Rb2NbI6 (Fm-3m)

This crystal was built from Cs2NbI6 (Fm-3m; itself a constructed crystal) by replacing Cs by Rb.

We optimised the atoms and lattice with plane-wave r2SCAN in VASP, keeping the symmetry. For comparison we relaxed it with PBEsol (VASP), the machine-learned potential PET-OMAD-S and LDA (GPAW).

Computing times, on virtual CPUs of a shared Intel Xeon server
Method | k-points | One run
r2SCAN (VASP) | 5×5×5 | not given
r2SCAN (GPAW) | 5×5×5 | 6.7 min on 8 CPUs
PBEsol (VASP) | 5×5×5 | not given
LDA (GPAW) | 5×5×5 | 80 s on 2 CPUs
r2SCAN+rVV10 (VASP) | 5×5×5 | not given
PET-OMAD-S | n/a | under 1 s on 1 CPU
PBEsol+DMFT (w2dynamics) | 6×6×6 | not given
One run is the wall time to compute the 9-atom cell from scratch, at fixed geometry with those k-points, plus any analysis of its bands, orbitals and charges, which differs between methods. DMFT's k-points and times are for primitive cells, which can have fewer atoms, and one run covers its bands and all the iterations of its loop.

A machine-learned potential finds that this structure, once disturbed, distorts and gains at least 5 meV per atom. The formation energy's elemental references include the I2 molecule. The density of states is a broadened average over interpolated bands, and can be 20% or more from the value at the Fermi level itself. The k-mesh alone can make changes of about 3% in the density of states, so its trend here is hardly resolved.

The crystal is cubic (Fm-3m). Its primitive cell in extended XYZ format, in Å:
9
Lattice="-4.0657 -5.7498 4.0657 4.0657 -5.7498 4.0657 0 0 8.1315" pbc="T T T"
Nb 0 0 0
I -2.083 -5.75 6.048
I 2.083 -5.75 10.215
I 2.083 -5.75 6.048
I -2.083 -5.75 10.215
I 0 -2.804 8.131
I 0 -8.696 8.131
Rb 0 -2.875 4.066
Rb 0 -8.625 12.197

At 0 K, PET-OMAD-S finds a vibration that is very soft or unstable.

Formation energy (eV/atom): r2SCAN gives −1.235, PBEsol gives −1.113, PET-OMAD-S gives −1.064, LDA gives −1.280
Volume per atom (Å³): r2SCAN gives 42.24, PBEsol gives 39.37, PET-OMAD-S gives 39.20, LDA gives 36.90
Bulk modulus (GPa): PET-OMAD-S gives 13
Density of states within 0.4 eV of E_F (states/eV per atom): r2SCAN gives 0.77, PBEsol gives 0.70, LDA gives 0.65

It has no band gap in r2SCAN, and the states at the Fermi level are mainly Nb d. The hybrid HSE06 in the program VASP has no result, as it failed a test of convergence. Dynamical mean-field theory (PBEsol+DMFT in w2dynamics; U = 3.1 eV and J = 0.48 eV on Nb d; a static U of 3 eV on I p) describes the paramagnet at 600 K. Such results depend on U and J, and some true Mott insulators stay metals. The paramagnet is a metal whose quasiparticles are damped, so its mass enhancement is rough. It has a mass enhancement of 2.1 and unscreened d moments of up to 1.0 μB.